Relaxed structures from a DFT study of S substituting for Si at the (114)[1-10] symmetric tilt grain boundary in C11b MoSi2

They can include metastable forms and reference structures, such as a clean host or a free molecule. Learned potentials proposed many of the starting structures, and made any amorphous part.

A periodic cell (48 Mo, 1 S and 95 Si atoms), relaxed in r2SCAN with the first 24 atoms held:
144
Lattice="6.792 -5.9819 0 6.792 5.9819 0 0 0 24.0344" pbc="T T T"
Si 7.597 -3.349 0.242
Si 5.333 2.633 0.242
Si 9.861 2.633 0.242
Mo 2.32 -0.952 0.492
Mo 6.848 -0.952 0.492
Mo 11.376 -0.952 0.492
Si 2.655 1.518 0.981
Si 7.183 1.518 0.981
Si 11.711 1.518 0.981
Si 4.716 -1.73 1.651
Si 9.244 -1.73 1.651
Si 6.98 4.252 1.651
Si 2.054 0.121 22.04
Si 6.582 0.121 22.04
Si 11.11 0.121 22.04
Si 6.552 -2.538 22.349
Si 4.288 3.444 22.349
Si 8.816 3.444 22.349
Mo 6.556 -5.119 22.925
Mo 4.292 0.863 22.925
Mo 8.82 0.863 22.925
Si 4.53 -1.563 23.307
Si 9.058 -1.563 23.307
Si 6.794 4.419 23.307
Mo 7.05 -5.202 2.065
Mo 4.785 0.78 2.065
Mo 9.313 0.78 2.063
Si 6.974 -2.636 2.556
Si 4.71 3.346 2.556
Si 9.238 3.347 2.556
Si 2.494 -0.052 3.006
Si 7.021 -0.051 3.006
Si 11.55 -0.051 3.005
Mo 4.747 -3.477 3.514
Mo 9.274 -3.477 3.514
Mo 7.009 2.505 3.513
Si 4.753 -0.904 4.049
Si 9.281 -0.903 4.045
Si 7.018 5.078 4.049
Si 7.013 -4.335 4.487
Si 4.749 1.647 4.487
Si 9.276 1.651 4.484
Mo 2.495 -1.771 4.995
Mo 7.022 -1.774 4.996
Mo 11.553 -1.774 4.995
Si 2.494 0.785 5.506
Si 7.02 0.784 5.504
Si 11.551 0.784 5.501
Si 4.758 -2.629 5.972
Si 9.287 -2.631 5.962
Si 7.023 3.353 5.973
Mo 0.238 -0.058 6.472
Mo 4.76 -0.061 6.471
Mo 9.291 -0.051 6.457
Si 7.027 -3.478 7
Si 4.764 2.506 7
Si 9.29 2.509 7
Si 2.499 -0.904 7.469
Si 7.017 -0.903 7.467
Si 11.563 -0.9 7.461
Mo 2.505 1.646 7.987
Mo 7.02 1.635 7.969
Mo 11.556 1.636 7.966
Si 9.286 -1.709 8.391
Si 4.756 -1.76 8.466
Si 7.028 4.224 8.468
Si 7.026 -5.214 8.912
Si 4.779 0.762 8.909
Si 9.296 0.776 8.91
Mo 7.05 -2.65 9.412
Mo 4.723 3.335 9.41
Mo 9.278 3.333 9.411
Si 2.507 -0.186 10.002
Si 11.581 -0.118 10.029
Si 7.041 -0.129 10.052
Si 4.799 -3.449 10.333
S 9.331 -3.363 10.33
Si 7.05 2.53 10.346
Mo 4.795 -0.882 10.895
Mo 9.35 -0.926 10.86
Mo 7.073 5.111 10.891
Si 6.765 -4.419 11.333
Si 9.047 1.508 11.298
Si 4.585 1.55 11.303
Si 3.698 -2.637 12.233
Si 8.222 -2.608 12.315
Si 6 3.372 12.26
Mo 2.184 0.959 12.532
Mo 6.711 0.971 12.531
Mo 11.257 0.957 12.509
Si 1.872 -1.509 13.035
Si 6.355 -1.494 13.01
Si 10.914 -1.515 13.018
Si 6.576 -4.274 13.704
Si 4.32 1.727 13.669
Si 8.851 1.728 13.68
Mo 4.256 -0.781 14.081
Mo 8.791 -0.781 14.094
Mo 6.518 5.196 14.084
Si 8.868 -3.351 14.581
Si 4.332 -3.341 14.569
Si 6.601 2.634 14.577
Si 2.024 0.063 15.021
Si 6.554 0.052 15.035
Si 11.079 0.055 15.029
Mo 6.567 -2.504 15.533
Mo 4.301 3.481 15.522
Mo 8.832 3.486 15.532
Si 6.564 -5.083 16.08
Si 4.301 0.903 16.072
Si 8.829 0.906 16.072
Si 4.307 -1.647 16.51
Si 8.832 -1.646 16.512
Si 6.569 4.332 16.512
Mo 2.037 1.773 17.014
Mo 6.564 1.773 17.016
Mo 11.092 1.773 17.012
Si 2.042 -0.783 17.526
Si 6.569 -0.785 17.527
Si 11.096 -0.784 17.527
Si 6.569 -3.356 17.995
Si 4.305 2.624 17.995
Si 8.834 2.624 17.996
Mo 4.305 0.059 18.489
Mo 8.833 0.058 18.491
Mo 13.36 0.059 18.491
Si 4.307 -2.513 19.023
Si 8.835 -2.513 19.023
Si 6.571 3.469 19.023
Si 2.045 0.901 19.492
Si 6.573 0.901 19.492
Si 11.1 0.901 19.491
Mo 2.049 -1.64 19.983
Mo 6.577 -1.641 19.983
Mo 11.105 -1.641 19.982
Si 6.578 -4.235 20.492
Si 4.314 1.748 20.491
Si 8.842 1.748 20.492
Si 4.31 -0.783 20.93
Si 8.837 -0.783 20.931
Si 6.573 5.199 20.931
Mo 4.325 -3.349 21.43
Mo 8.853 -3.349 21.43
Mo 6.589 2.632 21.43

A slab (48 Mo, 1 S and 95 Si atoms, net moment 0.8 μB), relaxed in r2SCAN with the first 24 atoms held:
144
Lattice="6.792 -5.9819 0 6.792 5.9819 0 0 0 35.92" pbc="T T F"
Si 2.052 0.13 16.226
Si 6.58 0.13 16.226
Si 11.108 0.13 16.226
Si 6.548 -2.53 16.537
Si 4.284 3.452 16.537
Si 8.812 3.452 16.537
Mo 6.553 -5.111 17.121
Mo 4.289 0.871 17.121
Mo 8.817 0.871 17.121
Si 4.532 -1.551 17.494
Si 9.06 -1.551 17.494
Si 6.796 4.431 17.494
Si 7.612 -3.339 18.455
Si 5.348 2.643 18.455
Si 9.876 2.643 18.455
Mo 2.321 -0.945 18.718
Mo 6.849 -0.945 18.718
Mo 11.377 -0.945 18.718
Si 2.659 1.523 19.21
Si 7.187 1.523 19.21
Si 11.715 1.523 19.21
Si 4.719 -1.729 19.872
Si 9.247 -1.729 19.872
Si 6.983 4.253 19.872
Si 4.021 -2.664 6.495
Si 8.55 -2.664 6.495
Si 6.285 3.318 6.495
Mo 2.046 0.942 6.883
Mo 6.574 0.941 6.883
Mo 11.102 0.941 6.883
Si 1.989 -1.564 7.262
Si 6.517 -1.564 7.262
Si 11.045 -1.564 7.262
Si 6.567 -4.23 7.659
Si 4.303 1.752 7.66
Si 8.831 1.751 7.659
Mo 4.311 -0.801 8.266
Mo 8.839 -0.801 8.266
Mo 6.575 5.181 8.266
Si 4.335 -3.384 8.798
Si 8.863 -3.384 8.798
Si 6.599 2.598 8.798
Si 2.05 0.057 9.235
Si 6.578 0.057 9.235
Si 11.106 0.057 9.235
Mo 6.579 -2.504 9.715
Mo 4.315 3.478 9.714
Mo 8.843 3.478 9.714
Si 6.58 -5.054 10.209
Si 4.316 0.927 10.209
Si 8.844 0.928 10.209
Si 4.318 -1.641 10.687
Si 8.846 -1.641 10.687
Si 6.582 4.341 10.687
Mo 2.05 1.774 11.224
Mo 6.579 1.774 11.224
Mo 11.107 1.774 11.224
Si 2.053 -0.785 11.706
Si 6.581 -0.785 11.706
Si 11.109 -0.785 11.707
Si 6.58 -3.359 12.182
Si 4.316 2.623 12.182
Si 8.844 2.623 12.182
Mo 4.315 0.063 12.678
Mo 8.843 0.063 12.678
Mo 13.371 0.063 12.678
Si 4.314 -2.508 13.21
Si 8.842 -2.508 13.21
Si 6.578 3.474 13.21
Si 2.051 0.905 13.679
Si 6.579 0.905 13.679
Si 11.107 0.905 13.679
Mo 2.054 -1.634 14.178
Mo 6.582 -1.634 14.178
Mo 11.11 -1.634 14.178
Si 6.581 -4.227 14.678
Si 4.317 1.755 14.678
Si 8.845 1.755 14.678
Si 4.311 -0.773 15.113
Si 8.839 -0.773 15.113
Si 6.575 5.209 15.113
Mo 4.327 -3.341 15.626
Mo 8.855 -3.341 15.626
Mo 6.591 2.641 15.625
Mo 7.046 -5.199 20.282
Mo 4.782 0.783 20.283
Mo 9.308 0.784 20.282
Si 6.972 -2.632 20.782
Si 4.707 3.346 20.775
Si 9.234 3.35 20.785
Si 2.487 -0.048 21.237
Si 7.015 -0.044 21.239
Si 11.544 -0.048 21.232
Mo 4.737 -3.475 21.729
Mo 9.267 -3.475 21.731
Mo 7.001 2.51 21.737
Si 4.745 -0.904 22.275
Si 9.27 -0.902 22.272
Si 7.011 5.084 22.281
Si 7.005 -4.332 22.717
Si 4.739 1.647 22.712
Si 9.265 1.65 22.716
Mo 2.486 -1.77 23.218
Mo 7.012 -1.769 23.209
Mo 11.541 -1.776 23.201
Si 2.479 0.785 23.74
Si 7.006 0.791 23.749
Si 11.536 0.792 23.727
Si 4.75 -2.63 24.193
Si 9.268 -2.63 24.199
Si 7.016 3.353 24.21
Mo 0.219 -0.057 24.695
Mo 4.749 -0.065 24.693
Mo 9.267 -0.056 24.685
Si 7.01 -3.475 25.237
Si 4.743 2.49 25.219
Si 9.279 2.518 25.247
Si 11.544 -0.95 25.617
Si 2.469 -0.894 25.728
Si 7.018 -0.907 25.721
Mo 2.477 1.64 26.181
Mo 11.534 1.634 26.169
Mo 7.016 1.655 26.219
Si 4.734 -1.789 26.651
Si 9.254 -1.766 26.685
Si 7.029 4.243 26.705
Si 4.762 0.751 27.143
Si 9.318 0.772 27.132
Si 7.023 -5.129 27.245
Mo 6.993 -2.6 27.623
Mo 4.712 3.313 27.599
Mo 9.309 3.338 27.677
Si 11.53 -0.175 27.967
Si 2.434 -0.103 28.248
Si 6.996 -0.15 28.254
Si 4.792 -3.441 28.637
Si 9.187 -3.39 28.643
Si 6.866 2.739 28.701
Mo 4.725 -0.925 29.012
Mo 9.372 -0.836 29.036
Mo 6.865 5.171 29.035
Si 4.4 1.438 29.447
Si 8.678 1.469 29.382
S 11.647 0.393 30.104

A slab (48 Mo, 1 S and 95 Si atoms, net moment 1.1 μB), relaxed in r2SCAN with the first 24 atoms held:
144
Lattice="6.792 -5.9819 0 6.792 5.9819 0 0 0 35.92" pbc="T T F"
Si 2.052 0.13 16.226
Si 6.58 0.13 16.226
Si 11.108 0.13 16.226
Si 6.548 -2.53 16.537
Si 4.284 3.452 16.537
Si 8.812 3.452 16.537
Mo 6.553 -5.111 17.121
Mo 4.289 0.871 17.121
Mo 8.817 0.871 17.121
Si 4.532 -1.551 17.494
Si 9.06 -1.551 17.494
Si 6.796 4.431 17.494
Si 7.612 -3.339 18.455
Si 5.348 2.643 18.455
Si 9.876 2.643 18.455
Mo 2.321 -0.945 18.718
Mo 6.849 -0.945 18.718
Mo 11.377 -0.945 18.718
Si 2.659 1.523 19.21
Si 7.187 1.523 19.21
Si 11.715 1.523 19.21
Si 4.719 -1.729 19.872
Si 9.247 -1.729 19.872
Si 6.983 4.253 19.872
Si 4.021 -2.664 6.495
Si 8.549 -2.664 6.495
Si 6.285 3.318 6.495
Mo 2.046 0.941 6.883
Mo 6.574 0.941 6.883
Mo 11.102 0.941 6.883
Si 1.989 -1.564 7.262
Si 6.517 -1.564 7.262
Si 11.045 -1.564 7.262
Si 6.567 -4.23 7.659
Si 4.303 1.751 7.659
Si 8.831 1.751 7.659
Mo 4.311 -0.801 8.266
Mo 8.839 -0.801 8.266
Mo 6.575 5.181 8.266
Si 4.335 -3.384 8.798
Si 8.863 -3.384 8.798
Si 6.599 2.598 8.798
Si 2.05 0.057 9.235
Si 6.578 0.057 9.235
Si 11.106 0.057 9.235
Mo 6.578 -2.504 9.714
Mo 4.314 3.478 9.714
Mo 8.842 3.478 9.714
Si 6.58 -5.055 10.209
Si 4.316 0.927 10.209
Si 8.844 0.927 10.209
Si 4.318 -1.641 10.687
Si 8.846 -1.641 10.687
Si 6.582 4.341 10.687
Mo 2.05 1.774 11.224
Mo 6.578 1.774 11.224
Mo 11.106 1.774 11.224
Si 2.053 -0.785 11.706
Si 6.58 -0.785 11.707
Si 11.108 -0.785 11.706
Si 6.58 -3.359 12.182
Si 4.316 2.623 12.182
Si 8.844 2.623 12.182
Mo 4.315 0.063 12.678
Mo 8.843 0.063 12.678
Mo 13.371 0.063 12.678
Si 4.314 -2.508 13.21
Si 8.842 -2.508 13.21
Si 6.578 3.474 13.21
Si 2.051 0.905 13.679
Si 6.579 0.905 13.679
Si 11.107 0.905 13.679
Mo 2.054 -1.634 14.178
Mo 6.582 -1.634 14.178
Mo 11.11 -1.634 14.178
Si 6.581 -4.227 14.678
Si 4.317 1.755 14.678
Si 8.845 1.755 14.678
Si 4.311 -0.773 15.113
Si 8.839 -0.773 15.113
Si 6.575 5.208 15.113
Mo 4.327 -3.341 15.626
Mo 8.854 -3.341 15.626
Mo 6.591 2.641 15.625
Mo 7.045 -5.197 20.283
Mo 4.782 0.783 20.281
Mo 9.31 0.783 20.282
Si 6.971 -2.633 20.783
Si 4.707 3.348 20.779
Si 9.237 3.349 20.781
Si 2.488 -0.046 21.238
Si 7.016 -0.049 21.235
Si 11.544 -0.044 21.238
Mo 4.739 -3.472 21.736
Mo 9.266 -3.474 21.733
Mo 7.003 2.507 21.728
Si 4.748 -0.903 22.277
Si 9.272 -0.904 22.271
Si 7.008 5.084 22.275
Si 7.003 -4.33 22.719
Si 4.739 1.648 22.711
Si 9.268 1.648 22.712
Mo 2.486 -1.771 23.211
Mo 7.014 -1.772 23.216
Mo 11.541 -1.769 23.204
Si 2.483 0.788 23.744
Si 7.007 0.782 23.73
Si 11.534 0.796 23.747
Si 4.751 -2.622 24.213
Si 9.272 -2.631 24.202
Si 7.009 3.352 24.187
Mo 0.215 -0.057 24.691
Mo 4.745 -0.056 24.691
Mo 9.274 -0.069 24.687
Si 7.017 -3.471 25.247
Si 4.742 2.511 25.214
Si 9.284 2.506 25.225
Si 2.493 -0.911 25.692
Si 7.003 -0.907 25.72
Si 11.53 -0.895 25.69
Mo 2.479 1.629 26.197
Mo 7.016 1.646 26.169
Mo 11.537 1.667 26.212
Si 9.273 -1.824 26.679
Si 4.774 -1.747 26.727
Si 7.027 4.204 26.654
Si 9.247 0.741 27.111
Si 4.802 0.808 27.142
Si 7.035 -5.183 27.166
Mo 9.258 3.312 27.643
Mo 4.761 3.391 27.595
Mo 7.024 -2.636 27.67
Si 2.369 -0.188 28.166
Si 11.483 -0.104 28.192
Si 6.961 -0.005 28.306
Si 7.012 2.493 28.641
Si 4.696 -3.239 28.759
Si 3.237 1.91 28.815
Mo 9.273 -0.971 28.988
Mo 4.631 -0.763 29.014
Mo 6.915 5.024 28.991
Si 9.284 1.405 29.441
Si 6.523 -4.579 29.495
S 8.254 -3.065 29.875

A slab (48 Mo and 96 Si atoms, net moment 1.3 μB), relaxed in r2SCAN with the first 24 atoms held:
144
Lattice="6.792 -5.9819 0 6.792 5.9819 0 0 0 35.92" pbc="T T F"
Si 2.052 0.13 16.226
Si 6.58 0.13 16.226
Si 11.108 0.13 16.226
Si 6.548 -2.53 16.537
Si 4.284 3.452 16.537
Si 8.812 3.452 16.537
Mo 6.553 -5.111 17.121
Mo 4.289 0.871 17.121
Mo 8.817 0.871 17.121
Si 4.532 -1.551 17.494
Si 9.06 -1.551 17.494
Si 6.796 4.431 17.494
Si 7.612 -3.339 18.455
Si 5.348 2.643 18.455
Si 9.876 2.643 18.455
Mo 2.321 -0.945 18.718
Mo 6.849 -0.945 18.718
Mo 11.377 -0.945 18.718
Si 2.659 1.523 19.21
Si 7.187 1.523 19.21
Si 11.715 1.523 19.21
Si 4.719 -1.729 19.872
Si 9.247 -1.729 19.872
Si 6.983 4.253 19.872
Si 4.021 -2.664 6.495
Si 8.549 -2.664 6.495
Si 6.285 3.318 6.495
Mo 2.046 0.941 6.883
Mo 6.574 0.941 6.883
Mo 11.102 0.941 6.883
Si 1.989 -1.564 7.261
Si 6.517 -1.564 7.261
Si 11.045 -1.564 7.261
Si 6.567 -4.231 7.659
Si 4.303 1.751 7.659
Si 8.831 1.751 7.659
Mo 4.311 -0.801 8.266
Mo 8.839 -0.801 8.266
Mo 6.575 5.181 8.266
Si 4.335 -3.384 8.798
Si 8.863 -3.384 8.798
Si 6.599 2.598 8.798
Si 2.05 0.057 9.235
Si 6.578 0.057 9.235
Si 11.106 0.057 9.235
Mo 6.578 -2.504 9.714
Mo 4.314 3.478 9.714
Mo 8.842 3.478 9.714
Si 6.58 -5.055 10.209
Si 4.316 0.927 10.209
Si 8.844 0.927 10.209
Si 4.318 -1.641 10.687
Si 8.846 -1.641 10.687
Si 6.582 4.341 10.687
Mo 2.05 1.774 11.224
Mo 6.578 1.774 11.224
Mo 11.106 1.774 11.224
Si 2.053 -0.785 11.706
Si 6.581 -0.785 11.706
Si 11.109 -0.785 11.706
Si 6.58 -3.359 12.181
Si 4.316 2.623 12.181
Si 8.844 2.623 12.181
Mo 4.315 0.063 12.678
Mo 8.843 0.063 12.678
Mo 13.371 0.063 12.678
Si 4.314 -2.508 13.21
Si 8.842 -2.508 13.21
Si 6.578 3.474 13.21
Si 2.051 0.905 13.679
Si 6.579 0.905 13.679
Si 11.107 0.905 13.679
Mo 2.054 -1.634 14.178
Mo 6.582 -1.634 14.178
Mo 11.11 -1.634 14.178
Si 6.581 -4.227 14.678
Si 4.317 1.755 14.678
Si 8.845 1.755 14.678
Si 4.311 -0.773 15.113
Si 8.839 -0.773 15.113
Si 6.575 5.208 15.113
Mo 4.327 -3.341 15.625
Mo 8.855 -3.341 15.625
Mo 6.591 2.641 15.625
Mo 7.046 -5.198 20.28
Mo 4.782 0.783 20.282
Mo 9.31 0.784 20.279
Si 6.971 -2.633 20.782
Si 4.707 3.348 20.78
Si 9.236 3.35 20.784
Si 2.489 -0.049 21.237
Si 7.015 -0.048 21.237
Si 11.544 -0.046 21.237
Mo 4.739 -3.473 21.733
Mo 9.265 -3.476 21.728
Mo 7.003 2.507 21.728
Si 4.746 -0.899 22.284
Si 9.273 -0.905 22.271
Si 7.01 5.08 22.275
Si 7.004 -4.334 22.713
Si 4.739 1.649 22.717
Si 9.267 1.649 22.713
Mo 2.485 -1.772 23.214
Mo 7.014 -1.772 23.213
Mo 11.543 -1.772 23.203
Si 2.481 0.782 23.736
Si 7.005 0.783 23.737
Si 11.535 0.79 23.737
Si 4.746 -2.625 24.208
Si 9.281 -2.631 24.199
Si 7.007 3.35 24.197
Mo 0.214 -0.062 24.688
Mo 4.742 -0.059 24.701
Mo 9.277 -0.064 24.68
Si 7.012 -3.493 25.214
Si 4.747 2.497 25.232
Si 9.273 2.511 25.231
Si 2.491 -0.897 25.724
Si 7.005 -0.902 25.712
Si 11.539 -0.915 25.691
Mo 2.475 1.635 26.178
Mo 7.018 1.646 26.174
Mo 11.533 1.647 26.195
Si 4.772 -1.754 26.703
Si 9.273 -1.789 26.674
Si 7.034 4.209 26.664
Si 9.276 0.756 27.108
Si 7.027 -5.191 27.18
Si 4.74 0.841 27.262
Mo 7.038 -2.641 27.623
Mo 4.757 3.387 27.608
Mo 9.25 3.32 27.654
Si 6.993 -0.061 28.24
Si 11.534 -0.105 28.204
Si 2.468 -0.087 28.279
Si 9.438 -3.535 28.616
Si 4.705 -3.348 28.655
Si 6.95 2.534 28.653
Mo 9.288 -0.954 29.032
Mo 4.746 -0.907 29.031
Mo 6.951 5.06 28.995
Si 9.011 1.424 29.426
Si 6.617 -4.494 29.58
Si 7.844 -2.633 30.174

A slab (48 Mo, 1 S and 95 Si atoms, net moment 1 μB), relaxed in r2SCAN with the first 24 atoms held:
144
Lattice="6.792 -5.9819 0 6.792 5.9819 0 0 0 35.92" pbc="T T F"
Si 2.052 0.13 16.226
Si 6.58 0.13 16.226
Si 11.108 0.13 16.226
Si 6.548 -2.53 16.537
Si 4.284 3.452 16.537
Si 8.812 3.452 16.537
Mo 6.553 -5.111 17.121
Mo 4.289 0.871 17.121
Mo 8.817 0.871 17.121
Si 4.532 -1.551 17.494
Si 9.06 -1.551 17.494
Si 6.796 4.431 17.494
Si 7.612 -3.339 18.455
Si 5.348 2.643 18.455
Si 9.876 2.643 18.455
Mo 2.321 -0.945 18.718
Mo 6.849 -0.945 18.718
Mo 11.377 -0.945 18.718
Si 2.659 1.523 19.21
Si 7.187 1.523 19.21
Si 11.715 1.523 19.21
Si 4.719 -1.729 19.872
Si 9.247 -1.729 19.872
Si 6.983 4.253 19.872
Si 3.883 -2.702 6.492
Si 9.283 -2.701 6.492
Si 6.591 3.277 6.498
Mo 2.013 0.944 6.88
Mo 6.578 0.894 6.946
Mo 11.144 0.944 6.881
Si 1.987 -1.533 7.249
S 6.578 -1.518 7.255
Si 11.175 -1.534 7.251
Si 8.85 1.739 7.649
Si 6.579 -4.296 7.698
Si 4.308 1.737 7.651
Mo 4.352 -0.822 8.249
Mo 8.806 -0.82 8.248
Mo 6.58 5.145 8.272
Si 4.353 -3.399 8.791
Si 8.804 -3.399 8.79
Si 6.577 2.596 8.822
Si 2.064 0.058 9.235
Si 11.094 0.058 9.235
Si 6.579 0.088 9.322
Mo 6.579 -2.491 9.682
Mo 4.306 3.479 9.714
Mo 8.851 3.48 9.714
Si 6.579 -5.058 10.223
Si 4.306 0.934 10.207
Si 8.852 0.934 10.207
Si 4.311 -1.639 10.674
Si 8.846 -1.638 10.673
Si 6.579 4.336 10.696
Mo 2.048 1.777 11.217
Mo 6.58 1.78 11.24
Mo 11.111 1.776 11.218
Si 2.053 -0.785 11.709
Si 6.579 -0.789 11.724
Si 11.105 -0.785 11.709
Si 6.58 -3.357 12.182
Si 4.315 2.625 12.183
Si 8.845 2.625 12.183
Mo 4.314 0.062 12.674
Mo 8.843 0.063 12.674
Mo 13.37 0.065 12.676
Si 4.313 -2.507 13.21
Si 8.843 -2.507 13.21
Si 6.578 3.477 13.218
Si 2.05 0.905 13.68
Si 6.578 0.906 13.685
Si 11.106 0.905 13.68
Mo 2.054 -1.634 14.176
Mo 6.582 -1.634 14.174
Mo 11.109 -1.634 14.176
Si 6.581 -4.227 14.679
Si 4.316 1.755 14.68
Si 8.846 1.755 14.68
Si 4.31 -0.773 15.114
Si 8.84 -0.773 15.113
Si 6.575 5.209 15.115
Mo 4.327 -3.341 15.622
Mo 8.854 -3.341 15.622
Mo 6.59 2.64 15.626
Mo 7.046 -5.198 20.284
Mo 4.782 0.784 20.284
Mo 9.31 0.784 20.284
Si 6.972 -2.632 20.781
Si 4.708 3.349 20.782
Si 9.236 3.349 20.781
Si 2.488 -0.047 21.236
Si 7.016 -0.047 21.236
Si 11.544 -0.047 21.236
Mo 4.739 -3.473 21.733
Mo 9.267 -3.473 21.733
Mo 7.003 2.509 21.734
Si 4.746 -0.902 22.273
Si 9.274 -0.902 22.273
Si 7.01 5.08 22.273
Si 7.003 -4.332 22.712
Si 4.739 1.65 22.712
Si 9.268 1.65 22.712
Mo 2.486 -1.769 23.214
Mo 7.014 -1.769 23.214
Mo 11.542 -1.769 23.214
Si 2.48 0.79 23.737
Si 7.008 0.79 23.737
Si 11.536 0.79 23.737
Si 4.748 -2.625 24.199
Si 9.276 -2.625 24.199
Si 7.012 3.357 24.199
Mo 0.218 -0.057 24.69
Mo 4.745 -0.057 24.69
Mo 9.274 -0.057 24.69
Si 7.013 -3.47 25.228
Si 4.749 2.512 25.228
Si 9.277 2.512 25.228
Si 2.482 -0.901 25.708
Si 7.01 -0.901 25.708
Si 11.538 -0.901 25.708
Mo 2.482 1.649 26.192
Mo 7.01 1.649 26.192
Mo 11.538 1.649 26.192
Si 4.745 -1.771 26.679
Si 9.273 -1.771 26.679
Si 7.009 4.21 26.679
Si 7.031 -5.211 27.12
Si 4.768 0.771 27.121
Si 9.296 0.771 27.121
Mo 7.006 -2.631 27.639
Mo 4.742 3.351 27.639
Mo 9.27 3.351 27.639
Si 2.47 -0.079 28.255
Si 6.998 -0.079 28.255
Si 11.526 -0.079 28.255
Si 4.682 -3.392 28.65
Si 6.946 2.59 28.65
Si 9.21 -3.392 28.65
Mo 4.743 -0.885 29.03
Mo 9.271 -0.885 29.03
Mo 7.007 5.097 29.03
Si 6.708 -4.49 29.422
Si 4.444 1.492 29.422
Si 8.971 1.492 29.422

A slab (48 Mo, 1 S and 95 Si atoms, net moment 1.4 μB), relaxed in r2SCAN with the first 24 atoms held:
144
Lattice="6.792 -5.9819 0 6.792 5.9819 0 0 0 35.92" pbc="T T F"
Si 2.052 0.13 16.226
Si 6.58 0.13 16.226
Si 11.108 0.13 16.226
Si 6.548 -2.53 16.537
Si 4.284 3.452 16.537
Si 8.812 3.452 16.537
Mo 6.553 -5.111 17.121
Mo 4.289 0.871 17.121
Mo 8.817 0.871 17.121
Si 4.532 -1.551 17.494
Si 9.06 -1.551 17.494
Si 6.796 4.431 17.494
Si 7.612 -3.339 18.455
Si 5.348 2.643 18.455
Si 9.876 2.643 18.455
Mo 2.321 -0.945 18.718
Mo 6.849 -0.945 18.718
Mo 11.377 -0.945 18.718
Si 2.659 1.523 19.21
Si 7.187 1.523 19.21
Si 11.715 1.523 19.21
Si 4.719 -1.729 19.872
Si 9.247 -1.729 19.872
Si 6.983 4.253 19.872
Si 6.231 3.121 6.535
Si 5.345 -2.485 6.84
Si 7.781 -2.49 6.849
Mo 2.007 0.93 6.926
Mo 11.121 0.975 6.919
Mo 6.566 0.728 6.965
Si 2.058 -1.614 7.277
Si 11.076 -1.537 7.263
Si 4.28 1.755 7.646
Si 8.835 1.813 7.576
Si 6.566 -4.421 7.782
Mo 4.297 -0.725 8.294
Mo 8.865 -0.725 8.272
Mo 6.576 5.1 8.281
Si 4.201 -3.365 8.775
Si 8.94 -3.365 8.767
Si 6.627 2.526 8.82
Si 2.042 0.049 9.237
Si 11.123 0.065 9.231
Si 6.578 0.009 9.262
Mo 6.577 -2.517 9.647
Mo 4.321 3.485 9.726
Mo 8.833 3.483 9.739
Si 6.579 -5.072 10.233
Si 4.32 0.936 10.21
Si 8.842 0.934 10.207
Si 4.326 -1.636 10.683
Si 8.837 -1.637 10.672
Si 6.575 4.332 10.707
Mo 2.046 1.777 11.218
Mo 6.579 1.76 11.233
Mo 11.112 1.778 11.221
Si 2.055 -0.786 11.712
Si 6.581 -0.794 11.706
Si 11.102 -0.784 11.707
Si 6.579 -3.356 12.153
Si 4.314 2.622 12.183
Si 8.846 2.621 12.189
Mo 4.316 0.062 12.682
Mo 8.841 0.061 12.679
Mo 13.37 0.063 12.684
Si 4.316 -2.51 13.208
Si 8.841 -2.509 13.205
Si 6.577 3.472 13.217
Si 2.052 0.906 13.676
Si 6.579 0.902 13.685
Si 11.104 0.906 13.677
Mo 2.054 -1.634 14.182
Mo 6.582 -1.636 14.173
Mo 11.109 -1.634 14.179
Si 6.581 -4.225 14.675
Si 4.316 1.755 14.679
Si 8.845 1.754 14.68
Si 4.312 -0.775 15.114
Si 8.839 -0.775 15.113
Si 6.575 5.21 15.116
Mo 4.327 -3.342 15.626
Mo 8.854 -3.341 15.624
Mo 6.59 2.639 15.629
Mo 7.046 -5.198 20.285
Mo 4.782 0.784 20.286
Mo 9.31 0.784 20.286
Si 6.971 -2.633 20.779
Si 4.709 3.351 20.782
Si 9.236 3.35 20.783
Si 2.489 -0.048 21.235
Si 7.017 -0.045 21.235
Si 11.544 -0.048 21.235
Mo 4.74 -3.474 21.734
Mo 9.266 -3.474 21.733
Mo 7.003 2.508 21.736
Si 4.745 -0.903 22.271
Si 9.274 -0.901 22.273
Si 7.01 5.083 22.278
Si 7.004 -4.333 22.708
Si 4.739 1.651 22.712
Si 9.269 1.652 22.714
Mo 2.488 -1.769 23.217
Mo 7.014 -1.768 23.218
Mo 11.541 -1.769 23.215
Si 2.481 0.786 23.736
Si 7.009 0.796 23.737
Si 11.535 0.786 23.737
Si 4.744 -2.625 24.201
Si 9.279 -2.623 24.198
Si 7.014 3.363 24.199
Mo 0.217 -0.053 24.699
Mo 4.75 -0.065 24.693
Mo 9.274 -0.061 24.694
Si 7.008 -3.503 25.183
Si 4.749 2.52 25.228
Si 9.28 2.52 25.234
Si 2.479 -0.895 25.723
Si 7.015 -0.906 25.689
Si 11.543 -0.897 25.717
Mo 2.475 1.648 26.182
Mo 11.543 1.648 26.192
Mo 7.011 1.666 26.176
Si 4.756 -1.78 26.691
Si 9.267 -1.775 26.688
Si 7.011 4.229 26.702
Si 4.748 0.766 27.103
Si 9.299 0.772 27.119
Si 7.034 -5.184 27.177
Mo 4.731 3.347 27.636
Mo 9.283 3.349 27.648
Mo 7.026 -2.626 27.705
Si 7.005 0.031 28.185
Si 2.483 -0.076 28.314
Si 11.516 -0.123 28.264
Si 9.279 -3.48 28.617
Si 4.648 -3.447 28.643
Si 6.957 2.622 28.684
Mo 4.877 -0.92 29.047
Mo 9.151 -0.931 29.049
Mo 7.009 5.115 29.057
Si 4.601 1.469 29.431
Si 8.987 1.474 29.432
Si 6.646 -4.425 29.535
S 6.965 -1.885 30.084
